Relaxed structures from a DFT study of ZnMe2 adsorbed on Si0.5Ge0.5(100)-(2×1), with one H on each dimer atom

They can include metastable forms and reference structures, such as a clean host or a free molecule. Learned potentials proposed many of the starting structures, and made any amorphous part.

A slab (C2Ge28H30Si28Zn), relaxed in r2SCAN+rVV10 with the first 32 atoms held:
89
Lattice="11.0667 0 0 0 11.0667 0 0 0 32" pbc="T T F"
H 3.598 0.842 5.015
H 9.121 0.841 5.006
H 4.704 1.916 5.021
H 10.257 1.954 5.036
H 0.807 3.582 5.037
H 6.372 3.599 5.017
H 1.93 4.685 5.029
H 7.483 4.721 5.046
H 9.133 6.326 5.044
H 3.584 6.371 5
H 4.724 7.489 5.036
H 10.237 7.505 5.044
H 0.831 9.102 5.049
H 6.342 9.119 5.042
H 1.928 10.234 5.017
H 7.467 10.225 5.018
Ge 2.767 0 5.959
Ge 8.3 0 5.959
Si 0 2.767 5.959
Ge 5.533 2.767 5.959
Ge 2.767 5.533 5.959
Si 8.3 5.533 5.959
Si 0 8.3 5.959
Si 5.533 8.3 5.959
Si 1.383 1.383 7.343
Ge 6.917 1.383 7.343
Si 4.15 4.15 7.343
Ge 9.683 4.15 7.343
Si 1.383 6.917 7.343
Si 6.917 6.917 7.343
Ge 4.15 9.683 7.343
Ge 9.683 9.683 7.343
Si 2.725 2.806 8.675
Si 0.05 5.513 8.703
Ge 5.533 5.535 8.721
Ge 2.755 8.277 8.742
Si 8.258 8.302 8.688
Si 5.549 11.046 8.715
Ge 11.065 0.044 8.76
Ge 8.332 2.741 8.787
Ge 4.118 1.383 9.985
Ge 9.665 6.899 9.986
Si 1.37 4.13 10.134
Si 6.932 4.165 10.059
Si 1.398 9.7 10.056
Si 9.715 1.398 10.227
Ge 4.163 6.92 10.224
Ge 6.903 9.663 10.17
Ge 5.533 2.777 11.362
Si 8.278 5.545 11.358
Ge 11.055 8.322 11.361
Si 2.771 11.054 11.357
Si 0.038 2.765 11.573
Ge 2.732 5.493 11.619
Si 5.537 8.304 11.648
Ge 8.339 11.056 11.629
Si 1.459 1.29 12.815
Ge 9.637 4.238 12.843
Si 4.084 9.777 12.847
Ge 6.827 1.433 12.922
Si 6.992 6.84 12.853
Ge 1.284 6.982 12.932
Si 9.777 9.606 12.904
Ge 4.224 4.073 12.952
Si 4.995 0.465 14.112
Ge 3.255 2.175 14.144
Ge 7.792 3.307 14.148
Si 6.083 5.056 14.101
Si 10.519 6.048 14.134
Ge 8.805 7.784 14.122
Ge 2.248 8.89 14.112
Si 0.496 10.604 14.062
H 5.352 0.077 15.505
H 2.502 5.285 15.5
H 5.762 5.447 15.51
H 10.838 5.645 15.532
H 0.158 11.009 15.459
H 2.821 2.501 15.579
H 8.193 2.972 15.593
H 8.4 8.159 15.553
H 2.631 8.56 15.571
H 5.808 8.584 15.666
C 2.785 5.546 16.526
Zn 4.124 6.922 16.545
C 5.482 8.275 16.665
H 3.149 4.634 17.006
H 1.876 5.862 17.044
H 6.363 7.908 17.197
H 5.119 9.167 17.181

A slab (C2Ge28H30Si28Zn), relaxed in r2SCAN+rVV10 with the first 32 atoms held:
89
Lattice="11.0667 0 0 0 11.0667 0 0 0 32" pbc="T T F"
H 3.598 0.842 5.015
H 9.121 0.841 5.006
H 4.704 1.916 5.021
H 10.257 1.954 5.036
H 0.807 3.582 5.037
H 6.372 3.599 5.017
H 1.93 4.685 5.029
H 7.483 4.721 5.046
H 9.133 6.326 5.044
H 3.584 6.371 5
H 4.724 7.489 5.036
H 10.237 7.505 5.044
H 0.831 9.102 5.049
H 6.342 9.119 5.042
H 1.928 10.234 5.017
H 7.467 10.225 5.018
Ge 2.767 0 5.959
Ge 8.3 0 5.959
Si 0 2.767 5.959
Ge 5.533 2.767 5.959
Ge 2.767 5.533 5.959
Si 8.3 5.533 5.959
Si 0 8.3 5.959
Si 5.533 8.3 5.959
Si 1.383 1.383 7.343
Ge 6.917 1.383 7.343
Si 4.15 4.15 7.343
Ge 9.683 4.15 7.343
Si 1.383 6.917 7.343
Si 6.917 6.917 7.343
Ge 4.15 9.683 7.343
Ge 9.683 9.683 7.343
Si 2.726 2.808 8.675
Si 0.052 5.513 8.703
Ge 5.532 5.532 8.721
Ge 2.754 8.276 8.741
Si 8.258 8.304 8.688
Si 5.55 11.048 8.715
Ge 11.063 0.045 8.76
Ge 8.331 2.74 8.787
Ge 4.12 1.387 9.987
Ge 9.668 6.902 9.982
Si 1.372 4.13 10.137
Si 6.93 4.162 10.062
Si 1.394 9.699 10.053
Si 9.713 1.399 10.228
Ge 4.16 6.915 10.223
Ge 6.906 9.668 10.169
Si 8.282 5.545 11.348
Si 2.768 11.055 11.348
Ge 5.536 2.775 11.377
Ge 11.055 8.322 11.364
Si 0.036 2.767 11.573
Ge 2.729 5.492 11.629
Si 5.535 8.305 11.635
Ge 8.339 11.06 11.637
Si 1.452 1.283 12.808
Ge 9.635 4.243 12.839
Si 6.993 6.842 12.831
Si 4.077 9.772 12.828
Ge 6.832 1.436 12.944
Ge 1.284 6.989 12.94
Si 9.78 9.608 12.909
Ge 4.228 4.075 12.968
Si 4.996 0.44 14.111
Ge 3.256 2.155 14.136
Si 6.09 5.077 14.107
Si 10.515 6.051 14.135
Ge 8.795 7.785 14.115
Ge 2.264 8.884 14.126
Si 0.507 10.594 14.067
Ge 7.797 3.322 14.16
H 5.332 0.008 15.498
H 5.77 5.517 15.501
H 2.645 5.626 15.482
H 10.829 5.646 15.534
H 8.361 8.153 15.542
H 0.164 11.015 15.457
H 2.805 2.477 15.576
H 8.228 2.997 15.597
H 2.667 8.564 15.571
H 5.859 2.334 16.5
C 2.79 5.486 16.559
Zn 4.136 4.159 16.9
H 1.825 5.2 16.986
H 3.07 6.455 16.981
C 5.473 2.863 17.375
H 6.324 3.337 17.87
H 5.064 2.11 18.054

A slab (C2Ge28H30Si28Zn), relaxed in r2SCAN+rVV10 with the first 32 atoms held:
89
Lattice="11.0667 0 0 0 11.0667 0 0 0 32" pbc="T T F"
H 3.598 0.842 5.015
H 9.121 0.841 5.006
H 4.704 1.916 5.021
H 10.257 1.954 5.036
H 0.807 3.582 5.037
H 6.372 3.599 5.017
H 1.93 4.685 5.029
H 7.483 4.721 5.046
H 9.133 6.326 5.044
H 3.584 6.371 5
H 4.724 7.489 5.036
H 10.237 7.505 5.044
H 0.831 9.102 5.049
H 6.342 9.119 5.042
H 1.928 10.234 5.017
H 7.467 10.225 5.018
Ge 2.767 0 5.959
Ge 8.3 0 5.959
Si 0 2.767 5.959
Ge 5.533 2.767 5.959
Ge 2.767 5.533 5.959
Si 8.3 5.533 5.959
Si 0 8.3 5.959
Si 5.533 8.3 5.959
Si 1.383 1.383 7.343
Ge 6.917 1.383 7.343
Si 4.15 4.15 7.343
Ge 9.683 4.15 7.343
Si 1.383 6.917 7.343
Si 6.917 6.917 7.343
Ge 4.15 9.683 7.343
Ge 9.683 9.683 7.343
Si 2.749 2.797 8.673
Si 0.03 5.519 8.701
Ge 5.527 5.539 8.722
Ge 2.752 8.28 8.74
Si 8.266 8.282 8.689
Si 5.544 11.063 8.715
Ge 11.062 0.047 8.76
Ge 8.335 2.737 8.789
Ge 4.156 1.414 10.038
Ge 9.638 6.871 10.037
Si 1.367 4.123 10.078
Si 6.933 4.167 10.054
Si 1.396 9.706 10.054
Ge 6.907 9.663 10.122
Si 9.714 1.394 10.236
Ge 4.157 6.925 10.224
Ge 5.588 2.829 11.446
Si 8.233 5.498 11.428
Ge 11.047 8.325 11.362
Si 2.774 11.065 11.356
Si 0.069 2.78 11.537
Ge 2.689 5.479 11.567
Si 5.55 8.337 11.608
Ge 8.316 11.029 11.605
Si 1.457 1.295 12.81
Ge 9.667 4.194 12.848
Si 4.088 9.784 12.83
Ge 4.175 4.121 12.942
Si 6.949 6.87 12.858
Ge 1.287 6.984 12.913
Si 9.772 9.61 12.904
Ge 6.87 1.412 12.962
Si 4.993 0.467 14.113
Ge 3.251 2.191 14.14
Si 10.524 6.04 14.117
Ge 8.797 7.779 14.119
Ge 2.264 8.88 14.103
Si 0.509 10.592 14.056
Si 5.379 5.746 14.216
H 9.65 1.467 14.291
Ge 8.558 2.569 14.305
H 4.383 6.813 14.537
H 5.321 0.055 15.512
H 10.853 5.647 15.524
H 0.194 10.981 15.463
H 2.82 2.519 15.581
H 8.398 8.147 15.56
H 2.654 8.543 15.553
H 6.269 3.997 15.72
C 5.98 5.043 15.858
H 6.824 5.606 16.264
Zn 8.417 3.301 16.543
H 5.171 5.067 16.591
C 8.468 3.877 18.378
H 8.765 4.926 18.436
H 7.483 3.775 18.838
H 9.182 3.288 18.956
